Relaxed structures: P63/m Si3N4(10-10) on I4/mmm Ba2ZrO4(001)

4 cells of Si3N4(10-10) on 5 of Ba2ZrO4(001), with [0001] along [1-10]; the film is strained by +1.9% and −2.7% in the plane and +0.7% along its normal. The learned potential PET-MAD placed the film on the substrate, for up to three pairs of terminations. DFT then relaxed up to 6 Å on each side of the interface, with the rest of the substrate held and the rest of the film rigid, and the same atoms of each slab alone.

The interface (30 Ba, 96 N, 60 O, 72 Si and 15 Zr atoms), relaxed in r2SCAN+rVV10:
273
Lattice="4.1816 4.1816 0 -12.5449 8.3632 0 0 0 51.2" pbc="T T F"
O -4.193 4.186 6.643
O -0.012 4.186 6.643
O 4.17 4.186 6.643
O -8.375 8.367 6.643
O -4.193 8.367 6.643
Ba -2.087 2.093 6.761
Ba 2.094 2.093 6.761
Ba -6.269 6.275 6.761
Ba -2.087 6.275 6.761
Ba -6.269 10.457 6.761
Zr -0.003 0.002 8.707
O -0.007 2.093 8.713
Zr -4.185 4.184 8.707
O -2.096 4.179 8.71
Zr -0.003 4.184 8.707
O 2.086 4.179 8.71
O -8.37 6.275 8.713
O -4.188 6.275 8.713
O -0.007 6.275 8.713
O -10.459 8.36 8.71
Zr -8.366 8.366 8.707
O -6.277 8.36 8.71
Zr -4.185 8.366 8.707
O -2.096 8.36 8.71
O -8.37 10.457 8.713
Ba -2.094 2.091 10.715
Ba 2.088 2.091 10.715
Ba -6.276 6.273 10.715
Ba -2.094 6.273 10.715
Ba -6.276 10.454 10.715
O -0.005 0.008 10.857
O -4.187 4.19 10.857
O -0.006 4.19 10.857
O -8.369 8.371 10.857
O -4.187 8.371 10.857
O -2.091 2.091 13.32
O 2.091 2.091 13.32
O -6.272 6.272 13.32
O -2.091 6.272 13.32
O -6.272 10.454 13.32
Ba 0 0 13.456
Ba -4.182 4.182 13.456
Ba 0 4.182 13.456
Ba -8.363 8.363 13.456
Ba -4.182 8.363 13.456
Zr -2.091 2.091 15.439
O 0 2.091 15.439
Zr 2.091 2.091 15.439
O -6.272 4.182 15.439
O -2.091 4.182 15.439
O 2.091 4.182 15.439
O -8.363 6.272 15.439
Zr -6.272 6.272 15.439
O -4.182 6.272 15.439
Zr -2.091 6.272 15.439
O 0 6.272 15.439
O -10.454 8.363 15.439
O -6.272 8.363 15.439
O -8.363 10.454 15.439
Zr -6.272 10.454 15.439
Ba 0 0 17.421
Ba -4.182 4.182 17.421
Ba 0 4.182 17.421
Ba -8.363 8.363 17.421
Ba -4.182 8.363 17.421
O -2.091 2.091 17.557
O 2.091 2.091 17.557
O -6.272 6.272 17.557
O -2.091 6.272 17.557
O -6.272 10.454 17.557
O 0.001 0.058 20.004
O -4.168 8.348 19.975
O -8.361 8.376 19.955
O -4.039 4.067 20.133
O -0.089 4.229 20.107
Ba -2.097 2.095 20.243
Ba 2.043 2.13 20.163
Ba -2.056 6.239 20.193
Ba -6.309 6.311 20.183
Ba -6.241 10.417 20.162
Zr -8.359 12.534 22.001
Zr -4.203 4.202 22.131
O 2.131 4.179 22.093
O -4.126 6.248 22.094
O -8.376 6.276 22.094
O -2.064 8.338 22.083
O -10.489 8.406 22.091
Zr -8.39 8.384 22.1
O -6.273 8.359 22.095
Zr -4.183 8.361 22.123
O -8.397 10.49 22.077
O -0.019 2.045 22.212
Zr -0.01 4.174 22.344
O -2.14 4.185 22.532
O -0.037 6.316 22.461
O -4.135 8.339 24.136
O -8.403 8.444 24.084
Ba -10.387 10.369 24.104
O 0.426 3.967 24.209
Ba -2.235 6.405 24.184
Ba -6.626 6.583 24.359
Ba -6.07 10.203 24.382
Ba -2.083 1.979 24.484
O -4.651 4.631 24.671
O -8.201 12.358 24.669
Si -4.699 4.681 26.29
Si -7.968 12.128 26.263
N -8.498 6.354 26.742
N -10.488 8.314 26.715
N -6.375 8.478 26.743
N -8.335 10.467 26.718
N -1.167 3.252 26.823
N -3.131 5.19 26.843
N 0.906 5.327 26.844
N -1.026 7.295 26.846
N -5.794 5.776 27.071
N -0.589 0.567 27.228
N 1.569 2.59 27.334
Si -9.785 9.764 27.324
N -3.656 7.818 27.378
Si -7.451 5.353 27.547
Si -2.475 6.638 27.468
Si -5.372 7.432 27.547
Si -0.155 2.218 27.603
Si 1.944 4.313 27.61
Si -9.484 7.249 27.695
Si -7.271 9.463 27.697
Si -2.145 4.111 27.791
Si 0.049 6.312 27.801
N -8.749 8.727 28.603
N -1.422 5.584 28.709
N -3.272 3.258 28.824
N -6.409 10.57 28.755
N -0.314 2.386 29.332
N 1.78 4.471 29.337
N -7.621 5.547 29.283
N -5.566 7.602 29.283
Si -1.426 1.407 30.227
Si 0.675 3.486 30.222
Si -6.649 6.63 30.206
Si -4.564 8.726 30.177
Si -3.497 3.479 30.509
Si -1.445 5.607 30.511
Si -8.768 8.747 30.452
Si -6.635 10.796 30.457
N -3.046 5.107 30.948
N -0.945 7.209 30.946
N -10.372 8.254 30.895
N -8.274 10.352 30.894
N -2.403 2.386 31.238
N -0.328 4.492 31.192
N -7.655 7.637 31.175
N -5.538 9.702 31.212
N -0.488 0.467 31.314
N 1.604 2.556 31.315
N -5.722 5.701 31.31
N -3.618 7.779 31.268
Si -4.12 6.189 31.751
Si -2.029 8.28 31.751
Si -11.438 9.326 31.751
Si -9.347 11.416 31.751
Si -2.239 2.225 32.922
Si -0.148 4.316 32.922
Si -7.466 7.452 32.922
Si -5.375 9.543 32.922
N -0.651 2.73 33.426
N 1.44 4.82 33.426
N -7.969 5.866 33.426
N -5.878 7.957 33.426
N -3.966 6.039 33.463
N -1.875 8.13 33.463
N -11.284 9.175 33.463
N -9.193 11.266 33.463
N -3.335 3.322 33.669
N -1.244 5.413 33.669
N -8.562 8.55 33.669
N -6.471 10.64 33.669
Si -2.848 4.926 34.134
Si -0.757 7.016 34.134
Si -10.166 8.062 34.134
Si -8.075 10.152 34.134
Si 0.298 1.778 34.504
Si 2.389 3.869 34.504
Si -7.02 4.914 34.504
Si -4.929 7.005 34.504
N -0.781 0.766 35.439
N 1.31 2.857 35.439
N -6.008 5.993 35.439
N -3.917 8.084 35.439
N -2.961 5.032 35.861
N -0.87 7.123 35.861
N -10.279 8.168 35.861
N -8.188 10.259 35.861
Si -4.043 4.023 36.796
Si -1.952 6.114 36.796
Si -9.27 9.25 36.796
Si -7.179 11.341 36.796
Si -0.897 0.876 37.165
Si 1.194 2.967 37.165
Si -6.124 6.103 37.165
Si -4.033 8.194 37.165
N -0.411 2.482 37.626
N 1.68 4.572 37.626
N -7.728 5.618 37.626
N -5.638 7.708 37.626
N -5.006 4.991 37.837
N -2.915 7.081 37.837
N -10.233 10.218 37.837
N -8.142 12.308 37.837
N -3.094 3.072 37.876
N -1.003 5.163 37.876
N -8.321 8.299 37.876
N -6.23 10.39 37.876
Si -1.507 3.576 38.378
Si 0.584 5.667 38.378
Si -8.824 6.712 38.378
Si -6.734 8.803 38.378
Si -4.852 4.839 39.548
Si -2.762 6.93 39.548
Si -10.079 10.066 39.548
Si -7.989 12.157 39.548
N -3.255 5.332 39.97
N -1.164 7.423 39.97
N -10.573 8.468 39.97
N -8.482 10.559 39.97
N -1.31 3.386 40.094
N 0.781 5.477 40.094
N -8.628 6.522 40.094
N -6.537 8.613 40.094
N -0.68 0.665 40.449
N 1.411 2.756 40.449
N -5.907 5.892 40.449
N -3.817 7.983 40.449
Si -0.223 2.297 40.864
Si 1.868 4.388 40.864
Si -7.54 5.434 40.864
Si -5.45 7.524 40.864
Si -2.318 4.393 41.044
Si -0.227 6.484 41.044
Si -9.636 7.529 41.044
Si -7.545 9.62 41.044
N -3.415 3.4 41.918
N -1.324 5.49 41.918
N -8.642 8.627 41.918
N -6.551 10.717 41.918
N -0.362 2.438 42.659
N 1.728 4.529 42.659
N -7.68 5.574 42.659
N -5.59 7.665 42.659
Si -1.827 1.812 43.629
Si -3.746 3.729 43.607
Si 0.264 3.903 43.629
Si -1.655 5.82 43.607
Si -7.054 7.039 43.629
Si -8.973 8.957 43.607
Si -4.963 9.13 43.629
Si -6.882 11.047 43.607
N -3.379 5.454 43.759
N -1.289 7.545 43.759
N -10.697 8.59 43.759
N -8.606 10.681 43.759
Si 0.689 1.387 44.022
Si 2.78 3.478 44.022
Si -6.629 4.524 44.022
Si -4.538 6.614 44.022
N -2.778 2.765 44.5
N -0.687 4.856 44.5
N -8.005 7.993 44.5
N -5.914 10.083 44.5
N -0.775 0.76 44.586
N 1.316 2.851 44.586
N -6.002 5.987 44.586
N -3.911 8.078 44.586

The strained slab of P63/m Si3N4(10-10) alone (96 N and 72 Si atoms), relaxed in r2SCAN+rVV10:
168
Lattice="4.1816 4.1816 0 -12.5449 8.3632 0 0 0 32" pbc="T T F"
N -0.98 3.05 7.142
N -2.978 5.048 7.051
N 1.111 5.141 7.143
N -8.298 6.186 7.142
N -0.887 7.139 7.051
N -10.296 8.184 7.05
N -6.207 8.277 7.143
N -8.205 10.275 7.05
Si -4.452 4.431 7.592
Si -2.361 6.522 7.592
Si -9.679 9.658 7.591
Si -7.588 11.749 7.591
N -0.379 0.358 7.882
N 1.712 2.449 7.882
N -5.606 5.585 7.882
N -3.515 7.676 7.882
Si -0.014 2.084 8.027
Si -1.927 3.997 8.017
Si 2.076 4.176 8.027
Si -7.332 5.221 8.027
Si 0.163 6.088 8.018
Si -9.245 7.133 8.017
Si -5.242 7.312 8.027
Si -7.154 9.225 8.018
N -3.386 3.366 8.984
N -1.296 5.456 8.984
N -8.613 8.592 8.984
N -6.522 10.683 8.984
N -0.336 2.406 9.725
N 1.755 4.497 9.725
N -7.654 5.543 9.725
N -5.563 7.633 9.725
Si -1.432 1.411 10.6
Si 0.659 3.502 10.6
Si -6.659 6.638 10.6
Si -4.568 8.729 10.6
Si -3.525 3.505 10.778
Si -1.434 5.595 10.779
Si -8.752 8.732 10.779
Si -6.661 10.822 10.779
N -3.069 5.139 11.198
N -0.978 7.23 11.198
N -10.387 8.275 11.198
N -8.296 10.366 11.198
N -2.438 2.42 11.557
N -0.348 4.511 11.557
N -7.665 7.647 11.557
N -5.575 9.738 11.557
N -0.497 0.475 11.684
N 1.594 2.566 11.684
N -5.724 5.702 11.684
N -3.633 7.793 11.684
Si -4.125 6.193 12.1
Si -2.034 8.284 12.1
Si -11.443 9.33 12.1
Si -9.352 11.42 12.1
Si -2.244 2.229 13.271
Si -0.153 4.32 13.271
Si -7.471 7.457 13.271
Si -5.38 9.547 13.271
N -0.656 2.734 13.775
N 1.435 4.824 13.775
N -7.974 5.87 13.775
N -3.971 6.043 13.812
N -5.883 7.961 13.775
N -1.88 8.133 13.812
N -11.288 9.179 13.812
N -9.198 11.27 13.812
N -3.34 3.326 14.018
N -1.249 5.417 14.018
N -8.567 8.553 14.018
N -6.476 10.644 14.018
Si -2.853 4.929 14.483
Si -0.762 7.02 14.483
Si -10.171 8.066 14.483
Si -8.08 10.156 14.483
Si 0.293 1.782 14.853
Si 2.384 3.873 14.853
Si -7.025 4.918 14.853
Si -4.934 7.009 14.853
N -0.786 0.77 15.787
N 1.305 2.861 15.787
N -6.013 5.997 15.787
N -3.922 8.088 15.787
N -2.966 5.036 16.21
N -0.875 7.127 16.21
N -10.283 8.172 16.21
N -8.193 10.263 16.21
Si -4.047 4.027 17.144
Si -1.956 6.118 17.144
Si -9.274 9.254 17.144
Si -7.184 11.345 17.144
Si -0.902 0.88 17.513
Si 1.189 2.971 17.513
Si -6.129 6.107 17.513
Si -4.038 8.198 17.513
N -0.415 2.486 17.974
N 1.676 4.576 17.974
N -7.733 5.622 17.974
N -5.642 7.713 17.974
N -3.098 3.076 18.224
N -5.011 4.995 18.186
N -1.007 5.167 18.224
N -2.92 7.085 18.186
N -8.325 8.303 18.224
N -10.238 10.222 18.186
N -6.235 10.394 18.224
N -8.147 12.312 18.186
Si -1.511 3.58 18.727
Si 0.579 5.671 18.727
Si -8.829 6.716 18.727
Si -6.738 8.807 18.727
Si -4.857 4.843 19.897
Si -2.766 6.934 19.897
Si -10.084 10.07 19.897
Si -7.993 12.161 19.897
N -3.26 5.336 20.319
N -1.169 7.427 20.319
N -10.577 8.472 20.319
N -8.487 10.563 20.319
N -1.315 3.39 20.442
N 0.776 5.481 20.442
N -8.633 6.526 20.442
N -6.542 8.617 20.442
N -0.685 0.669 20.798
N 1.406 2.76 20.798
N -5.912 5.896 20.798
N -3.821 7.987 20.798
Si -0.227 2.301 21.213
Si 1.864 4.392 21.213
Si -7.545 5.438 21.213
Si -5.454 7.528 21.213
Si -2.323 4.397 21.393
Si -0.232 6.488 21.393
Si -9.641 7.534 21.393
Si -7.55 9.624 21.393
N -3.42 3.404 22.266
N -1.329 5.494 22.266
N -8.647 8.631 22.266
N -6.556 10.721 22.266
N -0.367 2.442 23.008
N 1.724 4.533 23.008
N -7.685 5.578 23.008
N -5.594 7.669 23.008
Si -1.831 1.816 23.978
Si -3.75 3.734 23.956
Si 0.259 3.907 23.978
Si -1.66 5.824 23.956
Si -7.058 7.043 23.978
Si -8.977 8.96 23.956
Si -4.968 9.134 23.978
Si -6.887 11.051 23.956
N -3.384 5.458 24.108
N -1.293 7.549 24.108
N -10.702 8.594 24.108
N -8.611 10.685 24.108
Si 0.684 1.391 24.371
Si 2.775 3.482 24.371
Si -6.634 4.527 24.371
Si -4.543 6.618 24.371
N -2.782 2.769 24.849
N -0.692 4.86 24.849
N -8.009 7.997 24.849
N -5.919 10.087 24.849
N -0.78 0.764 24.934
N 1.311 2.855 24.934
N -6.007 5.991 24.934
N -3.916 8.082 24.934
